Relaxed structures: Fm-3m ScN(100) on I41/a ZrGeO4(001)

5 cells of ScN(100) on 2 of ZrGeO4(001), with [031] along [110]; the film is strained by −3.3% and −3.3% in the plane and +1.7% along its normal. The learned potential PET-MAD placed the film on the substrate, for up to three pairs of terminations. DFT then relaxed up to 6 Å on each side of the interface, with the rest of the substrate held and the rest of the film rigid, and the same atoms of each slab alone.

The interface (14 Ge, 50 N, 56 O, 50 Sc and 14 Zr atoms), relaxed in r2SCAN+rVV10:
184
Lattice="4.8685 4.8685 0 -4.8685 4.8685 0 0 0 53.76" pbc="T T F"
O 1.043 1.234 6.774
O -1.047 3.633 6.774
O 1.043 6.102 6.774
O -1.047 8.502 6.774
Ge 0 4.867 7.508
Ge 0 9.735 7.508
Zr 2.433 2.433 7.736
Zr 2.433 7.302 7.736
O -3.622 3.982 8.446
O 1.246 3.982 8.446
O -1.246 5.753 8.446
O 3.622 5.753 8.446
O 1.318 1.591 9.476
O -1.319 3.276 9.476
O 1.318 6.46 9.476
O -1.319 8.145 9.476
Ge 0 2.434 10.3
Zr -2.434 4.867 10.291
Zr 2.434 4.867 10.291
Ge 0 7.303 10.3
O -0.842 1.128 11.152
O 0.843 3.741 11.151
O -0.842 5.996 11.152
O 0.843 8.61 11.151
O -1.594 3.732 12.073
O 3.275 3.732 12.073
O -3.275 6.005 12.073
O 1.594 6.005 12.073
Zr 0 0 12.941
Ge -2.434 2.434 12.941
Ge 2.434 2.434 12.941
Zr 0 4.869 12.941
O -1.137 1.594 13.809
O 1.137 3.275 13.809
O -1.137 6.463 13.809
O 1.137 8.143 13.809
O -1.137 4.028 14.712
O 3.732 4.028 14.712
O -3.732 5.709 14.712
O 1.137 5.709 14.712
Zr 0 2.434 15.579
Ge -2.434 4.869 15.579
Ge 2.434 4.869 15.579
Zr 0 7.303 15.579
O -3.275 3.571 16.447
O 1.594 3.571 16.447
O -1.594 6.166 16.447
O 3.275 6.166 16.447
O 0.84 1.297 17.35
O -0.84 3.571 17.35
O 0.84 6.166 17.35
O -0.84 8.44 17.35
Ge 0 0 18.218
Zr -2.434 2.434 18.218
Zr 2.434 2.434 18.218
Ge 0 4.869 18.218
O -3.571 4.028 19.085
O 1.297 4.028 19.085
O -1.297 5.709 19.085
O 3.571 5.709 19.085
O 1.289 1.597 19.952
O 1.29 6.408 20.026
O -1.285 8.165 19.98
O -1.279 3.278 20.07
Zr -2.458 4.893 20.765
Ge 0.028 2.419 20.871
Ge 0.002 7.314 20.886
Zr 2.408 4.864 20.957
O -0.799 1.11 21.717
O -0.847 5.984 21.698
O 1.014 8.519 21.662
O 0.872 3.62 21.844
O -3.063 5.728 22.58
O -1.337 8.318 22.552
O 1.632 5.908 22.94
Ge -1.725 6.698 23.321
Zr 0.058 9.661 23.351
Zr 0.72 4.19 24.057
O -0.992 3.065 24.165
Ge 2.343 6.952 24.341
O 1.922 2.508 24.429
O -0.562 5.913 24.388
O 1.155 8.415 24.362
O 3.362 5.302 24.524
N 0.931 4.161 26.237
N 2.026 6.963 26.283
Sc 1.971 2.124 26.504
Sc -0.081 6.089 26.501
Sc -0.936 3.132 26.583
Sc -3.852 4.107 26.565
Sc 3.033 5.021 26.553
N 0.085 1.166 26.709
N -1.953 5.056 26.73
N -0.945 7.995 26.723
Sc 0.044 1.178 28.85
N -0.94 3.116 28.819
N 0.056 6.037 28.84
N 1.965 2.174 28.898
N -3.85 4.064 28.882
Sc 1.008 4.103 28.911
Sc -1.922 5.069 28.851
N 2.927 5.075 28.851
Sc 1.974 7.002 28.915
Sc -0.945 7.984 28.852
Sc 1.981 2.144 31.142
Sc -3.866 4.099 31.143
N 0.997 4.098 31.132
N 1.985 7.014 31.129
N 0.027 1.17 31.165
Sc -0.942 3.122 31.16
N -1.911 5.069 31.168
Sc 2.964 5.064 31.156
Sc 0.02 6.046 31.157
N -0.942 7.991 31.175
Sc 0.031 1.175 33.433
N 1.978 2.149 33.433
N -0.943 3.123 33.433
N -3.864 4.096 33.433
Sc 1.005 4.096 33.433
Sc -1.917 5.07 33.433
N 2.952 5.07 33.433
N 0.031 6.044 33.433
Sc 1.978 7.018 33.433
Sc -0.943 7.991 33.433
N 0.031 1.175 35.724
Sc 1.978 2.149 35.724
Sc -0.943 3.123 35.724
Sc -3.864 4.096 35.724
N 1.005 4.096 35.724
N -1.917 5.07 35.724
Sc 2.952 5.07 35.724
Sc 0.031 6.044 35.724
N 1.978 7.018 35.724
N -0.943 7.991 35.724
Sc 0.031 1.175 38.014
N 1.978 2.149 38.014
N -0.943 3.123 38.014
N -3.864 4.096 38.014
Sc 1.005 4.096 38.014
Sc -1.917 5.07 38.014
N 2.952 5.07 38.014
N 0.031 6.044 38.014
Sc 1.978 7.018 38.014
Sc -0.943 7.991 38.014
N 0.031 1.175 40.305
Sc 1.978 2.149 40.305
Sc -0.943 3.123 40.305
Sc -3.864 4.096 40.305
N 1.005 4.096 40.305
N -1.917 5.07 40.305
Sc 2.952 5.07 40.305
Sc 0.031 6.044 40.305
N 1.978 7.018 40.305
N -0.943 7.991 40.305
Sc 0.031 1.175 42.596
N 1.978 2.149 42.596
N -0.943 3.123 42.596
N -3.864 4.096 42.596
Sc 1.005 4.096 42.596
Sc -1.917 5.07 42.596
N 2.952 5.07 42.596
N 0.031 6.044 42.596
Sc 1.978 7.018 42.596
Sc -0.943 7.991 42.596
Sc 1.98 2.15 44.842
Sc -0.941 3.123 44.842
Sc -3.862 4.097 44.842
Sc 2.954 5.071 44.842
Sc 0.033 6.045 44.842
N 0.03 1.176 44.858
N 1.004 4.097 44.858
N -1.917 5.071 44.858
N 1.978 7.018 44.858
N -0.943 7.992 44.858
Sc 0.031 1.175 47.061
N 1.979 2.15 47.083
N -0.942 3.123 47.083
N -3.863 4.097 47.083
Sc 1.005 4.096 47.061
Sc -1.916 5.07 47.061
N 2.953 5.071 47.083
N 0.032 6.045 47.083
Sc 1.979 7.017 47.061
Sc -0.943 7.991 47.061

The strained slab of Fm-3m ScN(100) alone (50 N and 50 Sc atoms), relaxed in r2SCAN+rVV10:
100
Lattice="4.8685 4.8685 0 -4.8685 4.8685 0 0 0 33.6" pbc="T T F"
N 0.029 1.213 6.551
Sc 1.976 2.186 6.553
Sc -0.945 3.16 6.553
Sc -3.866 4.134 6.553
N 1.002 4.134 6.551
N -1.919 5.108 6.551
Sc 2.95 5.108 6.553
Sc 0.029 6.081 6.553
N 1.976 7.055 6.551
N -0.945 8.029 6.551
Sc 0.029 1.213 8.785
N 1.976 2.187 8.779
N -0.945 3.16 8.779
N -3.866 4.134 8.779
Sc 1.002 4.134 8.786
Sc -1.919 5.108 8.786
N 2.95 5.108 8.779
N 0.029 6.081 8.779
Sc 1.976 7.055 8.786
Sc -0.945 8.029 8.785
N 0.029 1.213 11.067
Sc 1.976 2.187 11.067
Sc -0.945 3.16 11.067
Sc -3.866 4.134 11.067
N 1.002 4.134 11.067
N -1.919 5.108 11.067
Sc 2.95 5.108 11.067
Sc 0.028 6.081 11.067
N 1.976 7.055 11.067
N -0.945 8.029 11.067
Sc 0.029 1.213 13.344
N 1.976 2.187 13.344
N -0.945 3.16 13.344
N -3.866 4.134 13.344
Sc 1.002 4.134 13.344
Sc -1.919 5.108 13.344
N 2.95 5.108 13.344
N 0.029 6.081 13.344
Sc 1.976 7.055 13.344
Sc -0.945 8.029 13.344
N 0.029 1.213 15.635
Sc 1.976 2.187 15.635
Sc -0.945 3.16 15.635
Sc -3.866 4.134 15.635
N 1.002 4.134 15.635
N -1.919 5.108 15.635
Sc 2.95 5.108 15.635
Sc 0.029 6.081 15.635
N 1.976 7.055 15.635
N -0.945 8.029 15.635
Sc 0.029 1.213 17.925
N 1.976 2.187 17.925
N -0.945 3.16 17.925
N -3.866 4.134 17.925
Sc 1.002 4.134 17.925
Sc -1.919 5.108 17.925
N 2.95 5.108 17.925
N 0.029 6.081 17.925
Sc 1.976 7.055 17.925
Sc -0.945 8.029 17.925
N 0.029 1.213 20.216
Sc 1.976 2.187 20.216
Sc -0.945 3.16 20.216
Sc -3.866 4.134 20.216
N 1.002 4.134 20.216
N -1.919 5.108 20.216
Sc 2.95 5.108 20.216
Sc 0.029 6.081 20.216
N 1.976 7.055 20.216
N -0.945 8.029 20.216
Sc 0.029 1.213 22.507
N 1.976 2.187 22.507
N -0.945 3.16 22.507
N -3.866 4.134 22.507
Sc 1.002 4.134 22.507
Sc -1.919 5.108 22.507
N 2.95 5.108 22.507
N 0.029 6.081 22.507
Sc 1.976 7.055 22.507
Sc -0.945 8.029 22.507
N 0.028 1.213 24.769
Sc 1.978 2.187 24.753
Sc -0.943 3.161 24.753
Sc -3.864 4.135 24.753
N 1.002 4.134 24.769
N -1.92 5.108 24.769
Sc 2.952 5.108 24.753
Sc 0.03 6.082 24.753
N 1.975 7.055 24.769
N -0.946 8.029 24.769
Sc 0.029 1.212 26.972
N 1.977 2.187 26.994
N -0.945 3.161 26.994
N -3.866 4.135 26.994
Sc 1.002 4.133 26.972
Sc -1.919 5.107 26.972
N 2.95 5.108 26.994
N 0.029 6.082 26.994
Sc 1.976 7.055 26.972
Sc -0.945 8.028 26.972
